Relaxed structures: CuRhSiS4

One point defect at a time was put into CuRhSiS4: Rh vacancy; Si interstitial. The perfect cell has 56 atoms. Its lattice was held, and the atoms relaxed.

CuRhSiS4 (Imma), relaxed in r2SCAN (our DFT code):
{"group": "Imma", "cell": {"a": 6.839, "b": 6.992, "c": 9.654}, "sites": [["Cu", "4e", 0, 0.25, 0.6198], ["Rh", "4a", 0, 0, 0], ["S", "8h", 0, 0.0198, 0.2443], ["S", "8i", 0.2308, 0.25, 0.0146], ["Si", "4c", 0.25, 0.25, 0.25]]}

CuRhSiS4 (Imma), relaxed in PBEsol (our DFT code):
{"group": "Imma", "cell": {"a": 6.783, "b": 6.951, "c": 9.576}, "sites": [["Cu", "4e", 0, 0.25, 0.6205], ["Rh", "4a", 0, 0, 0], ["S", "8h", 0, 0.0185, 0.2442], ["S", "8i", 0.2299, 0.25, 0.0134], ["Si", "4c", 0.25, 0.25, 0.25]]}

CuRhSiS4 (Imma), relaxed in BLYP (SIESTA):
{"group": "Imma", "cell": {"a": 7.066, "b": 7.209, "c": 9.951}, "sites": [["Cu", "4e", 0, 0.25, 0.6194], ["Rh", "4a", 0, 0, 0], ["S", "8h", 0, 0.0206, 0.2433], ["S", "8i", 0.2287, 0.25, 0.0145], ["Si", "4c", 0.25, 0.25, 0.25]]}

A neutral Rh vacancy in CuRhSiS4 (Imma), 56-atom cell, relaxed in r2SCAN (our DFT code):
{"group": "C2/m", "cell": {"a": 13.984, "b": 13.678, "c": 11.92, "beta": 125.91}, "sites": [["Cu", "4i", 0.0638, 0, 0.3796], ["Cu", "4i", 0.0699, 0.5, 0.3813], ["Cu", "8j", 0.0693, 0.2491, 0.8812], ["Rh", "2a", 0, 0, 0], ["Rh", "4f", 0.25, 0.25, 0.5], ["Rh", "4h", 0, 0.2506, 0.5], ["Rh", "4i", 0.2435, 0.5, 0.9996], ["S", "4i", 0.1326, 0.5, 0.2442], ["S", "4i", 0.1327, 0, 0.2444], ["S", "4i", 0.1351, 0.5, 0.7539], ["S", "4i", 0.1404, 0, 0.7568], ["S", "8j", 0.1314, 0.2505, 0.7423], ["S", "8j", 0.1325, 0.1348, 0.5158], ["S", "8j", 0.1327, 0.3654, 0.5146], ["S", "8j", 0.1332, 0.1141, 0.0144], ["S", "8j", 0.1359, 0.3799, 0.0153], ["S", "8j", 0.1367, 0.2492, 0.2553], ["Si", "8j", 0.2437, 0.3776, 0.246], ["Si", "8j", 0.2486, 0.3749, 0.7498]]}

A neutral Rh vacancy in CuRhSiS4 (Imma), 56-atom cell, relaxed in PBEsol (our DFT code):
{"group": "C2/m", "cell": {"a": 13.903, "b": 13.565, "c": 11.833, "beta": 125.98}, "sites": [["Cu", "4i", 0.0628, 0, 0.3782], ["Cu", "4i", 0.0696, 0.5, 0.381], ["Cu", "8j", 0.0686, 0.248, 0.8797], ["Rh", "2a", 0, 0, 0], ["Rh", "4f", 0.25, 0.25, 0.5], ["Rh", "4h", 0, 0.2501, 0.5], ["Rh", "4i", 0.2426, 0.5, 0.9987], ["S", "4i", 0.1295, 0.5, 0.2415], ["S", "4i", 0.1319, 0, 0.2444], ["S", "4i", 0.1342, 0.5, 0.7535], ["S", "4i", 0.1407, 0, 0.7574], ["S", "8j", 0.1314, 0.2497, 0.7424], ["S", "8j", 0.1319, 0.3648, 0.5133], ["S", "8j", 0.1324, 0.1348, 0.515], ["S", "8j", 0.1331, 0.1132, 0.0133], ["S", "8j", 0.1336, 0.38, 0.0129], ["S", "8j", 0.1358, 0.2489, 0.2554], ["Si", "8j", 0.243, 0.3773, 0.2454], ["Si", "8j", 0.2487, 0.375, 0.7497]]}

A neutral Rh vacancy in CuRhSiS4 (Imma), 56-atom cell, relaxed in BLYP (SIESTA):
{"group": "C2/m", "cell": {"a": 14.419, "b": 14.133, "c": 12.288, "beta": 125.92}, "sites": [["Cu", "4i", 0.065, 0, 0.3804], ["Cu", "4i", 0.0711, 0.5, 0.3816], ["Cu", "8j", 0.0701, 0.2496, 0.8819], ["Rh", "2a", 0, 0, 0], ["Rh", "4f", 0.25, 0.25, 0.5], ["Rh", "4h", 0, 0.2508, 0.5], ["Rh", "4i", 0.2442, 0.5, 0.0003], ["S", "4i", 0.1327, 0, 0.2432], ["S", "4i", 0.1331, 0.5, 0.2431], ["S", "4i", 0.1359, 0.5, 0.7551], ["S", "4i", 0.1408, 0, 0.7572], ["S", "8j", 0.1311, 0.2509, 0.7413], ["S", "8j", 0.1322, 0.136, 0.5153], ["S", "8j", 0.1328, 0.3644, 0.5145], ["S", "8j", 0.1328, 0.1133, 0.0142], ["S", "8j", 0.1376, 0.3807, 0.0163], ["S", "8j", 0.1376, 0.2496, 0.2562], ["Si", "8j", 0.2442, 0.3777, 0.2466], ["Si", "8j", 0.2484, 0.3749, 0.7499]]}

A neutral Si interstitial in CuRhSiS4 (Imma), 56-atom cell, relaxed in r2SCAN (our DFT code):
57
Lattice="-6.8392 -6.9919 0 -6.8392 6.9919 0 6.8392 0 -9.6544" pbc="T T T"
Rh 0.018 -3.522 -9.638
Rh -0.004 -0.031 -9.643
Rh -0.018 3.47 -9.638
Rh 0.004 6.961 -9.643
S -1.552 -1.814 -9.545
S 1.581 -1.775 -9.481
S -1.581 5.217 -9.481
S 1.552 5.178 -9.545
Cu -3.42 1.855 -8.555
Cu 3.42 1.705 -8.498
S -3.42 -0.318 -7.571
S -0.012 -3.372 -7.277
Si -5.103 -1.8 -7.295
Si -1.736 -1.8 -7.295
S -6.817 -0.162 -7.282
S -0.022 -0.162 -7.282
S 0.012 3.62 -7.277
S -3.42 -3.435 -7.166
Si 1.683 -1.735 -7.204
S 3.42 -0.149 -7.163
Si -1.683 5.257 -7.204
S -3.42 3.666 -7.139
Rh -3.42 1.213 -5.969
Cu -6.909 1.739 -6.018
Cu 0.07 1.739 -6.018
S -5.035 -1.84 -4.909
S -1.804 -1.84 -4.909
S 1.812 -1.706 -4.931
S -1.812 5.286 -4.931
Rh -3.42 -3.57 -4.792
Rh -10.259 0.001 -4.798
S -4.996 -5.28 -4.658
S -8.683 1.712 -4.658
Rh -3.42 3.605 -4.733
S -5.172 1.95 -4.619
S -1.667 1.95 -4.619
Si -3.42 -0.412 -4.548
Cu -6.861 -1.744 -3.591
Cu 0.022 -1.744 -3.591
Si -5.123 -5.279 -2.381
S -3.42 -3.685 -2.441
S -10.259 0.107 -2.442
S -3.42 0.053 -2.415
Si -8.556 1.713 -2.381
Si -5.186 1.793 -2.411
Si -1.653 1.793 -2.411
S -3.42 3.329 -2.416
S -6.805 -3.633 -2.31
S -6.836 0.135 -2.336
S -0.003 0.135 -2.336
S -6.874 3.359 -2.31
Cu -10.259 -1.783 -1.145
Cu -3.42 -1.843 -1.1
S -8.414 -5.277 -0.131
S -5.261 -5.273 -0.126
S -8.417 1.719 -0.126
S -5.264 1.715 -0.131

A neutral Si interstitial in CuRhSiS4 (Imma), 56-atom cell, relaxed in PBEsol (our DFT code):
57
Lattice="-6.7826 -6.9513 0 -6.7826 6.9513 0 6.7826 0 -9.576" pbc="T T T"
Rh 0.014 -3.503 -9.56
Rh -0.005 -0.033 -9.56
Rh -0.014 3.448 -9.56
Rh 0.005 6.918 -9.56
S -1.536 -1.802 -9.471
S 1.536 5.15 -9.471
S 1.562 -1.767 -9.413
S -1.562 5.184 -9.413
Cu -3.391 1.857 -8.515
Cu 3.391 1.697 -8.411
S -3.391 -0.31 -7.549
S -0.009 -3.363 -7.22
Si -5.065 -1.788 -7.221
Si -1.718 -1.788 -7.221
S -6.76 -0.153 -7.22
S -0.023 -0.153 -7.22
S 0.009 3.588 -7.22
S -3.391 -3.417 -7.101
Si 1.669 -1.729 -7.142
S 3.391 -0.144 -7.1
S -3.391 3.635 -7.082
Si -1.669 5.222 -7.142
Rh -3.391 1.25 -5.99
Cu -6.85 1.73 -5.972
Cu 0.067 1.73 -5.972
S -4.993 -1.826 -4.863
S -1.79 -1.826 -4.863
S -4.979 5.249 -4.875
S -1.803 5.249 -4.875
Rh -3.391 -3.537 -4.754
Rh -10.174 -0.002 -4.757
Rh -3.391 3.575 -4.688
S -4.948 -5.248 -4.632
S -8.617 1.703 -4.632
S -5.119 1.919 -4.593
S -1.664 1.919 -4.593
Si -3.391 -0.358 -4.53
Cu -6.801 -1.74 -3.557
Cu 0.018 -1.74 -3.557
Si -5.084 -5.246 -2.365
S -3.391 -3.652 -2.42
S -10.174 0.099 -2.421
S -3.391 0.06 -2.374
Si -8.481 1.705 -2.365
Si -5.13 1.765 -2.377
Si -1.653 1.765 -2.377
S -3.391 3.313 -2.391
S -6.757 -3.611 -2.296
S -6.775 0.12 -2.312
S -0.008 0.12 -2.312
S -6.808 3.341 -2.296
Cu -10.174 -1.772 -1.139
Cu -3.391 -1.828 -1.096
S -8.339 -5.248 -0.108
S -5.23 -5.241 -0.119
S -8.335 1.71 -0.119
S -5.226 1.704 -0.108

A neutral Si interstitial in CuRhSiS4 (Imma), 56-atom cell, relaxed in BLYP (SIESTA):
57
Lattice="-7.0664 -7.2094 0 -7.0664 7.2094 0 7.0664 0 -9.9509" pbc="T T T"
Rh 0.019 -3.627 -9.936
Rh 0 -0.026 -9.945
Rh -0.019 3.583 -9.936
Rh 0 7.183 -9.945
S -1.589 -1.862 -9.846
S 1.621 -1.827 -9.777
S 1.589 5.347 -9.846
S -1.621 5.383 -9.777
Cu 3.533 1.76 -8.769
Cu -3.533 1.913 -8.8
S -3.533 -0.322 -7.789
S -0.015 -3.469 -7.516
Si -5.27 -1.862 -7.534
Si -1.797 -1.862 -7.534
S -7.047 -0.168 -7.521
S -0.019 -0.168 -7.521
S 0.015 3.74 -7.516
S -3.533 -3.542 -7.377
Si 1.735 -1.778 -7.431
S 3.533 -0.152 -7.375
S -3.533 3.794 -7.353
Si -1.735 5.431 -7.431
Cu -7.146 1.793 -6.204
Cu 0.079 1.793 -6.204
Rh -3.533 1.198 -6.075
S 1.887 -1.757 -5.085
S -1.887 5.453 -5.085
S -5.192 -1.925 -5.05
S -1.875 -1.925 -5.05
Rh -3.533 -3.701 -4.939
Rh -10.6 -0.002 -4.947
Rh -3.533 3.719 -4.891
S -5.151 -5.454 -4.798
S -8.982 1.755 -4.798
S -5.343 2.038 -4.771
S -1.723 2.038 -4.771
Si -3.533 -0.484 -4.647
Cu -7.095 -1.79 -3.704
Cu 0.028 -1.79 -3.704
S -3.533 -3.815 -2.525
S -3.533 0.041 -2.492
S -10.6 0.113 -2.527
Si -5.375 1.869 -2.492
Si -1.692 1.869 -2.492
S -3.533 3.433 -2.507
Si -5.286 -5.449 -2.449
S -7.023 -3.747 -2.374
S -7.067 0.15 -2.401
S 0 0.15 -2.401
Si -8.846 1.761 -2.449
S -7.11 3.462 -2.374
Cu -10.6 -1.838 -1.175
Cu -3.533 -1.907 -1.126
S -8.679 -5.434 -0.139
S -5.449 -5.433 -0.124
S -8.684 1.777 -0.124
S -5.454 1.775 -0.139
